Relaxed structures from a DFT study of these cases:
- tetraisopropoxohafnium adsorbed on a full inhibitor layer of bis(dimethylamino)dimethylsilane (bound by SiMe2(NMe2)2 + H* → SiC4H12N* + C2H7N; 2.1 per nm²) on amorphous SiO2 with 4.1 OH per nm²
- the reaction O-H* + Hf(OiPr)4 → O-Hf(OiPr)3* + iPrOH (Hf(OiPr)4 = tetraisopropoxohafnium) at a full inhibitor layer of bis(dimethylamino)dimethylsilane (bound by SiMe2(NMe2)2 + H* → SiC4H12N* + C2H7N; 2.1 per nm²) on amorphous SiO2 with 4.1 OH per nm²
- the reaction O-[C4H12NSi]* + Hf(OiPr)4 → O-Hf(OiPr)3* + [C4H12NSi]OiPr (Hf(OiPr)4 = tetraisopropoxohafnium) at a full inhibitor layer of bis(dimethylamino)dimethylsilane (bound by SiMe2(NMe2)2 + H* → SiC4H12N* + C2H7N; 2.1 per nm²) on amorphous SiO2 with 4.1 OH per nm²
- tetraisopropoxohafnium adsorbed on a full inhibitor layer of bis(dimethylamino)dimethylsilane (bound by SiMe2(NMe2)2 + H* → SiC4H12N* + C2H7N; 2.1 per nm²), less one molecule per cell, on amorphous SiO2 with 4.1 OH per nm²
- the reaction O-H* + Hf(OiPr)4 → O-Hf(OiPr)3* + iPrOH (Hf(OiPr)4 = tetraisopropoxohafnium) at a full inhibitor layer of bis(dimethylamino)dimethylsilane (bound by SiMe2(NMe2)2 + H* → SiC4H12N* + C2H7N; 2.1 per nm²), less one molecule per cell, on amorphous SiO2 with 4.1 OH per nm²
- the reaction O-[C4H12NSi]* + Hf(OiPr)4 → O-Hf(OiPr)3* + [C4H12NSi]OiPr (Hf(OiPr)4 = tetraisopropoxohafnium) at a full inhibitor layer of bis(dimethylamino)dimethylsilane (bound by SiMe2(NMe2)2 + H* → SiC4H12N* + C2H7N; 2.1 per nm²), less one molecule per cell, on amorphous SiO2 with 4.1 OH per nm²

They can include metastable forms and reference structures, such as a clean host or a free molecule. Learned potentials proposed many of the starting structures, and made any amorphous part.

A slab (C24H73HfN3O64Si32), relaxed in r2SCAN+rVV10 with the first 34 atoms held:
197
Lattice="12.0481 0 0 -0.1842 12.0409 0 0 0 32.5" pbc="T T F"
H 6.495 8.504 6
H 1.397 2.37 6.221
H 5.891 4.253 6.189
H 11.44 11.547 6.236
O 0.269 11.591 6.618
O 0.771 2.226 6.933
O 8.161 3.645 7.092
H 10.633 4.226 7.212
Si 6.606 3.958 7.436
Si 6.571 8.685 7.449
Si 0.771 0.764 7.654
O 7.192 10.182 7.744
H 2.94 4.14 7.884
Si 9.444 3.98 8.027
O 5.941 2.668 8.148
O 7.549 7.546 8.092
O 5.076 8.57 8.086
O 2.237 0.405 8.21
O 6.488 5.182 8.481
O 9.145 0.083 8.704
O 11.695 0.874 8.784
O 9.067 5.368 8.81
O 3.884 10.753 8.875
O 9.703 2.679 8.951
Si 7.654 6.183 8.968
Si 7.948 10.878 9.001
Si 3.326 0.06 9.347
Si 10.2 1.178 9.301
Si 4.285 9.267 9.312
O 8.806 9.659 9.647
O 2.968 8.441 9.835
O 6.863 11.426 10.101
O 5.329 9.28 10.562
O 2.308 11.819 10.685
Si 3.011 4.296 9.334
O 3 5.893 9.467
O 4.471 1.166 9.661
Si 5.373 2.515 9.683
O 4.383 3.748 9.988
O 1.799 3.612 10.172
O 7.295 6.471 10.506
Si 2.836 7.024 10.576
O 10.331 1.087 10.903
O 6.506 2.616 10.863
Si 9.183 9.468 11.214
O 1.39 6.794 11.285
O 10.669 10.011 11.444
O 11.716 3.248 11.564
O 4.124 7.032 11.578
Si 1.28 3.316 11.68
O 9.006 7.957 11.747
Si 7.094 11.493 11.706
O 9.029 3.155 11.798
Si 10.437 2.337 11.944
Si 4.975 8.391 11.906
Si 7.669 7.056 11.952
Si 2.001 0.306 12.127
O 7.953 0.852 12.074
Si 7.595 2.427 12.073
O 8.152 10.343 12.104
O 1.98 1.941 12.228
O 0.295 11.875 12.301
O 6.408 7.937 12.51
O 1.629 4.585 12.67
Si 1.104 6.131 12.744
Si 11.438 10.622 12.722
O 5.837 11.332 12.709
O 3.99 9.258 12.84
O 7.957 5.855 12.976
H 5.263 5.477 13.149
O 0.358 9.409 13.173
O 11.633 6.168 13.333
O 2.721 11.613 13.258
O 10.741 1.779 13.423
O 7.151 2.753 13.601
O 1.869 7.17 13.747
O 10.368 11.182 13.822
Si 3.371 10.28 13.931
H 5.102 3.968 14.025
C 4.881 5.034 14.068
H 3.797 5.163 14.061
Si 1.121 8.53 14.29
H 7.933 10.275 14.297
Si 5.952 11.316 14.364
Si 10.309 0.637 14.478
Si 8.508 5.64 14.483
O 9.339 4.248 14.572
O 8.77 0.92 14.849
Si 11.155 6.642 14.84
O 9.555 6.868 14.811
H 5.685 8.15 14.78
O 2.306 9.462 14.85
O 7.144 10.335 14.846
O 6.213 0.764 14.945
O 4.558 10.721 14.916
Si 7.426 1.854 14.978
H 10.044 4.227 15.233
O -0.078 8 15.26
O 7.287 5.67 15.531
Si 5.611 5.837 15.569
C 5.325 7.659 15.682
O 11.234 0.726 15.793
H 1.36 3.262 15.792
H 4.269 7.903 15.817
H 1.895 0.813 15.866
H 4.02 3.543 15.89
H 2.47 6.171 15.905
O 11.456 5.515 15.955
O 7.392 2.652 16.348
H 10.271 9.689 16.32
H 2.918 11.637 16.309
H 5.888 8.112 16.498
C 2.18 0.086 16.627
H 12.003 2.795 16.737
C 0.892 3.354 16.777
N 0.943 11.142 16.815
C 4.301 3.795 16.912
C 1.967 6.303 16.862
H 1.627 7.337 16.928
N 4.982 5.07 16.964
Si 0.554 5.134 17.109
C 10.152 10.398 17.141
H 9.147 10.824 17.075
Si 11.4 11.768 17.065
H 7.75 4.87 17.178
H 4.877 2.944 17.302
H 8.978 6.972 17.257
H 7.126 10.151 17.349
H 2.287 9.638 17.385
H 5.046 11.45 17.365
H 1.545 2.869 17.501
H 3.391 3.845 17.513
H 2.421 0.635 17.555
H 2.706 6.163 17.645
C 1.365 10.107 17.745
H 0.599 9.333 17.822
O 7.892 4.563 18.094
H 7.462 7.211 18.141
H 10.205 9.844 18.082
H 5.168 6.782 18.162
C 8.51 6.921 18.241
O 6.614 0.568 18.299
C 5.002 5.708 18.268
H 5.905 9.306 18.306
C 6.533 10.199 18.261
C 5.65 11.436 18.282
Hf 7.227 2.388 18.398
H 11.664 7.42 18.399
C 11.594 0.74 18.62
H 0.485 1.289 18.706
H 10.767 1.449 18.672
N -0.072 5.363 18.693
H 9.674 5.226 18.846
H 4.039 5.575 18.776
H 1.566 10.497 18.758
H 5.757 5.291 18.931
C 8.632 5.551 18.873
H 8.996 7.658 18.884
H 7.2 10.19 19.126
C 11.874 6.716 19.207
H 3.401 2.111 19.302
H 0.065 3.368 19.331
H 4.089 10.51 19.448
H 11.528 0.079 19.488
H 4.245 0.236 19.49
C 4.713 11.405 19.481
O 8.779 2.176 19.56
O 5.849 3.045 19.606
C -0.046 4.367 19.746
H 0.743 7.044 19.72
H 9.056 11.639 19.74
H 3.193 3.782 19.837
H 11.05 6.789 19.926
C 3.505 2.784 20.154
H 11.065 4.381 20.32
C 8.118 5.536 20.295
H 7.136 6.006 20.369
H 5.288 11.391 20.411
H 0.778 4.54 20.454
C 8.89 0.034 20.676
C 9.215 1.517 20.735
C 4.944 2.812 20.658
H 8.043 4.516 20.665
H 7.625 11.927 20.729
H 10.305 1.64 20.787
H 2.83 2.45 20.945
H 8.811 6.088 20.935
H 5.169 1.83 21.103
H 4.876 4.864 21.309
H 9.173 11.545 21.51
C 5.108 3.882 21.729
H 7.517 2.094 21.93
C 8.607 2.153 21.975
H 8.899 3.199 22.07
H 6.129 3.906 22.109
H 4.431 3.696 22.565
H 8.943 1.625 22.871

A slab (C21H65HfN3O63Si32), relaxed in r2SCAN+rVV10 with the first 34 atoms held:
185
Lattice="12.0481 0 0 -0.1842 12.0409 0 0 0 32.5" pbc="T T F"
H 6.495 8.504 6
H 1.397 2.37 6.221
H 5.891 4.253 6.189
H 11.44 11.547 6.236
O 0.269 11.591 6.618
O 0.771 2.226 6.933
O 8.161 3.645 7.092
H 10.633 4.226 7.212
Si 6.606 3.958 7.436
Si 6.571 8.685 7.449
Si 0.771 0.764 7.654
O 7.192 10.182 7.744
H 2.94 4.14 7.884
Si 9.444 3.98 8.027
O 5.941 2.668 8.148
O 7.549 7.546 8.092
O 5.076 8.57 8.086
O 2.237 0.405 8.21
O 6.488 5.182 8.481
O 9.145 0.083 8.704
O 11.695 0.874 8.784
O 9.067 5.368 8.81
O 3.884 10.753 8.875
O 9.703 2.679 8.951
Si 7.654 6.183 8.968
Si 7.948 10.878 9.001
Si 3.326 0.06 9.347
Si 10.2 1.178 9.301
Si 4.285 9.267 9.312
O 8.806 9.659 9.647
O 2.968 8.441 9.835
O 6.863 11.426 10.101
O 5.329 9.28 10.562
O 2.308 11.819 10.685
Si 3.004 4.293 9.333
O 2.984 5.889 9.47
O 4.47 1.167 9.661
Si 5.364 2.52 9.673
O 4.378 3.751 9.986
O 1.797 3.588 10.159
O 7.305 6.467 10.511
Si 2.838 7.024 10.578
O 6.515 2.634 10.829
O 10.333 1.092 10.906
Si 9.183 9.474 11.216
O 1.397 6.802 11.297
O 10.671 10.009 11.457
O 11.721 3.255 11.562
O 4.132 7.031 11.57
Si 1.287 3.306 11.674
O 9.007 7.966 11.748
Si 7.089 11.499 11.704
O 9.032 3.161 11.797
Si 10.442 2.346 11.943
Si 4.985 8.385 11.91
Si 7.589 2.446 12.04
Si 7.683 7.05 11.96
Si 2.003 0.292 12.131
O 7.932 0.869 12.065
O 8.152 10.355 12.105
O 1.969 1.926 12.228
O 0.308 11.837 12.326
O 6.415 7.925 12.519
O 1.663 4.575 12.647
O 5.828 11.332 12.701
Si 1.134 6.117 12.75
Si 11.419 10.611 12.753
O 4.006 9.245 12.86
O 8.012 5.864 12.984
H 5.214 5.455 13.141
O 11.667 6.135 13.345
O 0.271 9.373 13.277
O 2.732 11.598 13.253
O 10.746 1.805 13.431
O 7.092 2.796 13.549
O 1.9 7.159 13.752
O 10.332 11.224 13.804
Si 3.368 10.268 13.94
H 4.945 3.987 14.071
C 4.806 5.069 14.075
H 3.735 5.275 14.067
Si 1.125 8.49 14.33
H 7.894 10.268 14.275
Si 5.925 11.33 14.354
Si 10.26 0.669 14.47
Si 8.507 5.644 14.517
O 9.255 4.201 14.625
O 8.71 0.969 14.778
O 6.163 0.792 14.909
Si 7.37 1.889 14.901
Si 11.219 6.55 14.876
O 9.624 6.801 14.871
O 2.298 9.459 14.855
O 7.129 10.372 14.852
O 4.541 10.735 14.931
H 5.701 8.258 15.039
H 10.041 4.162 15.185
O 0.012 7.878 15.348
O 7.251 5.764 15.495
Si 5.592 5.842 15.56
H 1.579 0.987 15.733
O 11.087 0.737 15.85
C 5.218 7.64 15.795
H 4.143 7.829 15.776
H 10.363 9.624 15.759
O 11.58 5.35 15.904
H 3.541 3.843 16.026
H 2.766 12.01 16.195
O 7.305 2.647 16.309
C 1.974 0.342 16.519
C 10.18 10.124 16.706
H 9.136 10.448 16.723
H 4.771 2.856 16.816
H 5.597 7.985 16.762
N 0.884 11.27 16.766
C 4.209 3.798 16.888
N 5.041 4.98 16.943
H 2.331 5.737 17.013
Si 11.254 11.612 16.976
H 2.389 9.904 17.298
H 7.123 10.216 17.298
H 2.146 0.96 17.415
H 0.571 3.011 17.364
H 9.204 5.32 17.473
Si -0.051 5.398 17.524
H 10.307 9.382 17.497
H 8.966 7.066 17.614
H 1.604 7.244 17.561
H 4.854 11.186 17.609
C 1.628 6.166 17.731
C 1.451 10.305 17.694
H 3.589 3.735 17.79
H 0.762 9.466 17.832
H 10.965 3.198 17.954
C 11.976 3.611 18.014
O 7.489 0.038 18.09
C 9.402 6.187 18.107
Hf 7.246 1.927 18.184
C 5.733 5.196 18.186
H 6.154 6.205 18.218
C 6.874 10.732 18.232
N 10.827 6.355 18.341
H 6.587 4.511 18.351
C 5.37 10.685 18.431
H 5.02 9.651 18.466
C 11.12 0.222 18.687
H 2.046 5.987 18.726
H 1.662 10.739 18.686
H 10.087 0.551 18.808
H 11.783 1.053 18.932
H 0.273 3.489 19.045
H 5.06 5.075 19.042
H 8.862 6.023 19.048
O 5.635 2.115 19.221
O 8.703 2.654 19.222
H 10.672 8.287 19.178
H 8.699 10.186 19.249
H 3.479 0.592 19.333
C 11.12 7.307 19.389
H 7.382 9.017 19.439
C 7.621 10.082 19.383
H 5.099 11.175 19.37
H 11.118 11.463 19.412
H 2.96 2.275 19.484
H 0.147 7.449 19.498
C 3.463 1.453 20
H 10.411 2.288 20.264
H 7.34 10.549 20.33
C 4.874 1.862 20.384
H 9.99 4.688 20.362
H 10.72 6.977 20.359
C 9.387 2.627 20.462
H 4.329 3.905 20.808
H 8.696 0.642 20.944
H 5.347 1.028 20.927
H 2.881 1.196 20.889
C 9.451 4.027 21.041
H 8.444 4.425 21.193
C 4.875 3.088 21.284
C 8.723 1.633 21.401
H 5.894 3.424 21.481
H 7.698 1.946 21.62
H 9.97 4.02 22.002
H 4.392 2.862 22.237
H 9.268 1.56 22.345

A slab (C12H45N3O60Si32), relaxed in r2SCAN+rVV10 with the first 34 atoms held:
152
Lattice="12.0481 0 0 -0.1842 12.0409 0 0 0 27.5" pbc="T T F"
H 6.495 8.504 6
H 1.397 2.37 6.221
H 5.891 4.253 6.189
H 11.44 11.547 6.235
O 0.269 11.591 6.618
O 0.771 2.226 6.933
O 8.161 3.645 7.092
H 10.633 4.226 7.212
Si 6.606 3.958 7.436
Si 6.571 8.685 7.449
Si 0.771 0.764 7.654
O 7.192 10.182 7.743
H 2.94 4.14 7.884
Si 9.444 3.98 8.027
O 5.941 2.668 8.148
O 7.549 7.546 8.092
O 5.076 8.57 8.086
O 2.237 0.405 8.21
O 6.488 5.182 8.481
O 9.145 0.083 8.704
O 11.695 0.874 8.784
O 9.067 5.368 8.81
O 3.884 10.753 8.875
O 9.703 2.679 8.951
Si 7.654 6.183 8.968
Si 7.948 10.878 9
Si 3.326 0.06 9.347
Si 10.2 1.178 9.301
Si 4.285 9.267 9.312
O 8.806 9.659 9.647
O 2.968 8.441 9.835
O 6.863 11.426 10.101
O 5.329 9.28 10.562
O 2.308 11.819 10.685
Si 3.02 4.298 9.334
O 3.032 5.894 9.47
O 4.478 1.161 9.664
Si 5.37 2.513 9.666
O 4.387 3.74 9.994
O 1.808 3.611 10.166
O 7.31 6.464 10.52
Si 2.855 7.024 10.58
O 6.565 2.638 10.776
O 10.342 1.07 10.901
Si 9.188 9.477 11.217
O 1.411 6.791 11.279
O 10.672 10.017 11.462
O 11.748 3.229 11.569
O 4.133 7.041 11.591
Si 1.315 3.315 11.685
O 9.005 7.968 11.743
Si 7.091 11.49 11.706
O 9.084 3.142 11.869
Si 4.968 8.41 11.923
O 7.969 0.857 12.009
Si 10.499 2.29 11.954
Si 7.608 2.42 11.998
Si 7.659 7.087 11.964
Si 2.007 0.299 12.134
O 8.151 10.348 12.109
O 1.999 1.933 12.223
O 0.305 11.857 12.314
O 6.406 7.976 12.52
O 1.674 4.585 12.658
Si 1.145 6.131 12.743
O 5.848 11.367 12.731
Si 11.439 10.613 12.753
O 3.993 9.272 12.873
O 7.938 5.951 13.053
O 0.332 9.391 13.234
O 11.666 6.186 13.295
O 2.722 11.614 13.27
O 10.786 1.763 13.443
O 7.063 2.764 13.481
H 9.331 3.887 13.58
H 5.012 5.503 13.723
O 1.92 7.168 13.743
O 10.37 11.199 13.838
Si 3.361 10.289 13.968
Si 1.141 8.498 14.319
H 7.884 10.254 14.286
Si 5.931 11.34 14.392
Si 10.269 0.643 14.496
O 9.315 4.24 14.48
Si 8.549 5.671 14.533
H 4.929 3.973 14.589
O 8.703 0.959 14.714
C 4.762 5.047 14.685
Si 7.372 1.885 14.848
H 3.696 5.214 14.851
Si 11.26 6.543 14.863
O 9.664 6.801 14.912
O 2.281 9.489 14.887
O 7.132 10.376 14.876
O 4.539 10.751 14.949
O 6.18 0.8 14.965
H 5.867 8.138 15.206
O 0.005 7.914 15.312
H 2.114 3.45 15.464
O 7.411 5.606 15.656
O 11.721 5.366 15.821
O 11.036 0.732 15.896
H 0.652 2.562 15.93
Si 5.782 5.821 16.029
H 7.587 3.709 16.133
C 5.531 7.652 16.124
O 7.336 2.776 16.176
H 1.23 11.935 16.22
C 1.438 3.228 16.295
H 4.475 7.894 16.269
H 10.789 9.711 16.284
H 2.572 6.293 16.541
H 9.124 10.227 16.566
H 4.287 3.504 16.811
H 6.091 8.113 16.941
Si 0.67 4.771 16.988
C 10.137 10.238 16.98
H 2.003 2.679 17.051
C 1.393 11.714 17.276
C 1.946 6.059 17.406
H 1.649 10.65 17.374
Si 10.707 11.97 17.351
N 5.508 5.052 17.527
H 2.45 0.253 17.602
H 9.885 5.222 17.57
C 4.804 3.802 17.721
H 1.458 6.981 17.731
H 9.88 3.468 17.795
H 8.78 1.074 17.854
H 10.112 9.655 17.906
H 5.49 2.992 17.997
N 0.407 0.039 18.054
C 10.247 4.417 18.21
H 2.619 5.735 18.203
N 11.693 4.478 18.335
C 9.627 0.729 18.454
H 4.055 3.9 18.519
H 6.788 6.394 18.519
C 6.246 5.465 18.704
H 10.009 1.587 19.005
H 6.98 4.704 19.004
H 9.239 0.004 19.174
H 9.789 4.55 19.197
H 0.021 2.587 19.252
C 0.178 3.664 19.41
H 1.256 3.823 19.508
C 0.416 11.857 19.472
H 5.573 5.632 19.555
H 0.647 10.806 19.705
H 1.434 0.424 19.844
H 11.756 0.097 20.033
H 11.769 3.942 20.367

A slab (C24H73HfN3O64Si32), relaxed in r2SCAN+rVV10 with the first 34 atoms held:
197
Lattice="12.0481 0 0 -0.1842 12.0409 0 0 0 32.5" pbc="T T F"
H 6.495 8.504 6
H 1.397 2.37 6.221
H 5.891 4.253 6.189
H 11.44 11.547 6.236
O 0.269 11.591 6.618
O 0.771 2.226 6.933
O 8.161 3.645 7.092
H 10.633 4.226 7.212
Si 6.606 3.958 7.436
Si 6.571 8.685 7.449
Si 0.771 0.764 7.654
O 7.192 10.182 7.744
H 2.94 4.14 7.884
Si 9.444 3.98 8.027
O 5.941 2.668 8.148
O 7.549 7.546 8.092
O 5.076 8.57 8.086
O 2.237 0.405 8.21
O 6.488 5.182 8.481
O 9.145 0.083 8.704
O 11.695 0.874 8.784
O 9.067 5.368 8.81
O 3.884 10.753 8.875
O 9.703 2.679 8.951
Si 7.654 6.183 8.968
Si 7.948 10.878 9.001
Si 3.326 0.06 9.347
Si 10.2 1.178 9.301
Si 4.285 9.267 9.312
O 8.806 9.659 9.647
O 2.968 8.441 9.835
O 6.863 11.426 10.101
O 5.329 9.28 10.562
O 2.308 11.819 10.685
Si 3.007 4.312 9.345
O 2.955 5.901 9.543
O 4.474 1.172 9.672
Si 5.373 2.526 9.677
O 4.389 3.762 9.985
O 1.808 3.594 10.173
O 7.285 6.479 10.502
Si 2.794 7.049 10.645
O 6.553 2.667 10.82
O 10.397 1.09 10.896
Si 9.203 9.485 11.209
O 1.382 6.791 11.426
O 10.703 10.002 11.408
O 11.773 3.26 11.63
O 4.095 7.088 11.631
Si 1.342 3.33 11.704
O 9.014 7.974 11.717
Si 7.128 11.517 11.703
O 8.056 0.873 11.903
O 9.127 3.169 11.867
Si 7.67 7.093 11.934
Si 4.979 8.427 11.932
Si 10.525 2.299 11.96
Si 7.665 2.423 11.988
Si 2.03 0.324 12.125
O 8.179 10.365 12.11
O 2.025 1.948 12.233
O 0.332 11.868 12.286
O 6.417 7.966 12.515
O 1.742 4.568 12.694
Si 11.543 10.554 12.667
O 5.909 11.489 12.767
Si 1.184 6.091 12.916
O 4.06 9.341 12.891
O 7.994 5.914 12.965
O 0.51 9.349 13.026
H 5.154 5.645 13.147
O 2.763 11.678 13.261
O 10.793 1.724 13.442
O 7.215 2.65 13.529
O 11.813 5.992 13.717
H 5.432 4.038 13.802
H 9.502 4.017 13.819
O 2.014 7.178 13.821
O 10.526 11.071 13.83
C 4.983 5.008 14.012
Si 3.396 10.359 13.963
H 3.903 4.869 14.093
Si 1.21 8.54 14.25
H 7.898 10.23 14.354
Si 5.97 11.358 14.426
Si 10.391 0.513 14.452
Si 8.537 5.873 14.497
O 8.794 0.673 14.622
O 9.338 4.448 14.667
O 9.627 7.054 14.723
O 7.063 10.251 14.832
Si 7.587 1.744 14.86
O 2.291 9.576 14.856
O 4.543 10.849 14.967
O 6.325 0.773 15.114
Si 11.187 6.723 15.115
O 0.02 8.098 15.221
H 5.529 8.197 15.204
O 7.311 5.93 15.516
Si 5.644 5.768 15.565
H 3.934 7.534 15.615
H 4.847 3.052 15.713
H 0.98 4.423 15.651
O 11.174 0.674 15.835
C 5.001 7.484 15.841
H 8.481 3.43 15.886
H 1.733 0.629 15.97
H 2.718 4.582 15.982
O 7.903 2.681 16.124
H 1.936 3.002 16.095
C 1.798 4.069 16.276
H 10.516 9.779 16.314
H 8.199 8.667 16.403
O 11.247 6.013 16.527
H 11.032 3.801 16.598
H 0.197 9.908 16.604
C 5.014 3.322 16.756
N 5.224 4.76 16.897
H 5.144 7.82 16.87
H 2.209 11.334 16.935
C 2.014 0.325 16.98
H 1.795 8.257 17.022
C 11.266 10.154 17.01
H 5.871 2.753 17.117
H 2.847 0.961 17.302
H 4.133 2.998 17.312
Si 11.2 11.957 17.304
H 11.531 2.309 17.398
C 7.932 9.046 17.388
H 6.859 9.244 17.392
C 11.068 3.274 17.546
H 8.449 9.994 17.55
N 0.882 0.466 17.889
H 10.051 3.153 17.92
H 3.34 6.507 17.888
H 11.135 9.586 17.932
H 9.143 0.714 17.965
C 2.166 8.297 18.043
Si 1.461 4.436 18.055
H 6.971 4.942 18.091
C 5.89 5.111 18.144
H 3.026 8.969 18.072
H 7.766 7.108 18.256
O 1.382 6.066 18.356
H 5.724 6.164 18.391
O 9.691 7.76 18.376
C 10.024 0.35 18.502
N 11.85 4.049 18.528
C 2.545 6.919 18.524
C 8.311 8.041 18.452
Hf 10.896 6.251 18.612
H 1.377 8.703 18.68
H 7.811 3.155 19.024
H 5.508 4.514 18.977
H 2.686 2.551 19.058
H 3.656 4.02 19.086
H 9.544 11.502 19.063
C 1.233 0 19.223
H 10.308 1.123 19.213
C 2.652 3.629 19.229
H 1.403 11 19.223
O 9.446 5.16 19.321
H 2.034 0.613 19.651
C 7.947 8.531 19.846
H 0.373 0.059 19.894
H 0.234 2.456 19.885
C 11.763 3.418 19.86
H 6.882 8.773 19.903
C 2.994 6.935 19.974
H 10.715 3.265 20.099
C 8.01 3.373 20.073
H 7.589 5.474 20.1
H 3.825 7.636 20.089
H 8.517 9.432 20.088
H 11.352 9.587 20.151
H 2.368 3.799 20.268
C 8.458 4.82 20.264
H 3.331 5.956 20.311
O 11.712 6.968 20.259
H 8.774 2.676 20.426
H 7.099 3.18 20.646
H 0.139 4.079 20.618
H 2.165 7.256 20.602
H 8.167 7.772 20.598
H 0.82 9.276 21.019
C 11.778 9.222 21.088
C 11.328 7.791 21.336
H 10.232 7.804 21.419
C 8.945 5.047 21.688
H 9.217 6.089 21.848
H 9.822 4.43 21.896
H 11.451 9.881 21.896
H 8.162 4.781 22.401
H 0.947 7.247 22.596
C 11.903 7.232 22.629
H 11.58 6.199 22.772
H 11.575 7.82 23.489

A slab (C17H54HfN2O63Si31), relaxed in r2SCAN+rVV10 with the first 34 atoms held:
168
Lattice="12.0481 0 0 -0.1842 12.0409 0 0 0 32.5" pbc="T T F"
H 6.495 8.504 6
H 1.397 2.37 6.221
H 5.891 4.253 6.189
H 11.44 11.547 6.236
O 0.269 11.591 6.618
O 0.771 2.226 6.933
O 8.161 3.645 7.092
H 10.633 4.226 7.212
Si 6.606 3.958 7.436
Si 6.571 8.685 7.449
Si 0.771 0.764 7.654
O 7.192 10.182 7.744
H 2.94 4.14 7.884
Si 9.444 3.98 8.027
O 5.941 2.668 8.148
O 7.549 7.546 8.092
O 5.076 8.57 8.086
O 2.237 0.405 8.21
O 6.488 5.182 8.481
O 9.145 0.083 8.704
O 11.695 0.874 8.784
O 9.067 5.368 8.81
O 3.884 10.753 8.875
O 9.703 2.679 8.951
Si 7.654 6.183 8.968
Si 7.948 10.878 9.001
Si 3.326 0.06 9.347
Si 10.2 1.178 9.301
Si 4.285 9.267 9.312
O 8.806 9.659 9.647
O 2.968 8.441 9.835
O 6.863 11.426 10.101
O 5.329 9.28 10.562
O 2.308 11.819 10.685
Si 3.023 4.296 9.324
O 3.044 5.893 9.441
O 4.468 1.163 9.656
Si 5.36 2.512 9.659
O 4.385 3.744 9.991
O 1.812 3.592 10.141
O 7.31 6.455 10.518
Si 2.858 7.014 10.556
O 6.537 2.615 10.768
O 10.347 1.105 10.902
O 1.403 6.76 11.227
Si 9.152 9.485 11.24
O 11.73 3.291 11.515
O 4.127 7.031 11.58
O 10.604 10.058 11.591
O 9.028 3.197 11.74
Si 1.297 3.308 11.652
Si 7.07 11.519 11.708
O 8.989 7.967 11.751
Si 10.442 2.393 11.892
Si 4.975 8.391 11.916
O 7.964 0.877 12.034
Si 7.599 2.451 11.978
Si 7.664 7.051 11.97
Si 1.982 0.277 12.129
O 8.095 10.346 12.121
O 1.944 1.914 12.215
O 0.293 11.821 12.355
O 6.402 7.934 12.523
O 1.703 4.564 12.628
Si 1.159 6.107 12.696
O 5.809 11.407 12.715
O 4.017 9.256 12.882
Si 11.379 10.649 12.879
O 7.961 5.893 13.036
O 11.691 6.125 13.265
O 2.701 11.576 13.255
O 10.722 1.891 13.39
O 7.035 2.816 13.447
O 0.182 9.389 13.433
O 1.922 7.181 13.662
H 4.893 5.43 13.832
Si 3.353 10.261 13.965
O 10.394 11.346 13.993
H 7.866 10.343 14.303
Si 1.122 8.436 14.353
Si 5.892 11.395 14.374
Si 10.245 0.837 14.512
Si 8.499 5.681 14.555
O 9.127 4.174 14.705
O 8.678 1.073 14.774
Si 7.314 1.962 14.827
C 4.666 5.094 14.849
Si 11.28 6.399 14.844
O 9.697 6.752 14.839
O 6.129 0.863 14.925
H 4.825 4.014 14.875
H 10.067 4.132 14.943
O 2.289 9.428 14.877
O 7.105 10.459 14.882
O 4.509 10.788 14.944
H 3.606 5.295 15.026
H 5.563 8.198 14.986
H 1.225 3.082 15.315
H 1.753 0.207 15.417
O 0.099 7.697 15.382
O 7.319 5.832 15.616
O 11.58 5.067 15.693
O 11.032 1.212 15.857
C 5.405 7.843 16.005
Si 5.72 6.021 16.064
H 2.596 2.395 16.229
O 7.152 2.859 16.153
H 7.764 3.599 16.223
C 1.739 3.077 16.277
H 4.382 8.089 16.299
H 0.8 10.965 16.35
C 1.227 11.97 16.416
H 2.119 4.084 16.47
H 6.088 8.423 16.629
H 10.006 8.568 16.637
Si 0.091 1.066 17.046
H 4.709 3.558 17.125
H 2.107 11.895 17.059
N 0.795 2.69 17.361
H 1.719 7.444 17.425
Hf 11.378 4.713 17.696
N 5.452 5.451 17.657
C 9.907 8.606 17.72
H 8.403 7.084 17.781
C 5.016 4.116 18.008
O 10.233 6.225 17.954
H 9.226 9.422 17.975
H 3.075 6.505 18.08
H 10.889 8.818 18.155
H 7.941 1.935 18.313
C 2.263 7.192 18.338
C 9.365 7.295 18.267
H 10.48 11.649 18.317
O 10.158 3.368 18.45
H 5.811 3.54 18.498
C 11.394 0.375 18.589
H 2.278 1.721 18.582
C 1.572 2.56 18.628
H 6.132 7.225 18.567
H 4.167 4.171 18.702
H 2.702 8.108 18.742
H 2.127 3.478 18.798
O 0.795 5.355 18.783
C 5.826 6.213 18.832
H 8.425 4.284 19.048
H 10.884 1.144 19.164
H -0.076 11.942 19.211
C 8.255 2.167 19.33
C 1.324 6.543 19.342
C 9.073 3.448 19.362
H 6.655 5.739 19.375
H 0.892 2.415 19.467
H 4.981 6.291 19.529
H 0.486 7.229 19.542
H 8.834 1.329 19.723
C 9.166 7.364 19.773
H 7.362 2.277 19.951
H 8.463 8.16 20.033
H 8.776 6.422 20.159
H 10.12 7.571 20.266
H 2.835 5.511 20.477
C 2.011 6.207 20.655
C 9.605 3.734 20.759
H 10.207 4.646 20.768
H 10.234 2.904 21.092
H 2.415 7.105 21.126
H 1.307 5.736 21.344
H 8.788 3.855 21.476

A molecule (C7H19NOSi), relaxed in r2SCAN+rVV10:
29
C7H19NOSi
Si 0.353 -0.593 -0.423
C 2.159 -0.791 -0.003
H 2.72 0.081 -0.348
H 2.324 -0.875 1.073
H 2.593 -1.67 -0.484
C 0.156 -0.228 -2.242
H 0.577 -1.029 -2.852
H 0.679 0.696 -2.505
H -0.888 -0.098 -2.531
C -0.162 -2.809 1.158
N -0.501 -2.02 -0.01
C -1.901 -2.16 -0.367
H -0.726 -2.5 2.05
H -0.385 -3.867 0.978
H 0.9 -2.728 1.384
H -2.57 -1.832 0.442
H -2.136 -3.208 -0.589
H -2.135 -1.571 -1.253
C -0.972 2.846 -0.271
C 0.163 2.018 0.304
C 0.616 2.523 1.661
O -0.277 0.666 0.446
H -0.674 3.89 -0.389
H -1.834 2.802 0.397
H -1.274 2.459 -1.246
H 1.017 2.06 -0.39
H -0.213 2.472 2.369
H 0.959 3.557 1.598
H 1.432 1.909 2.045
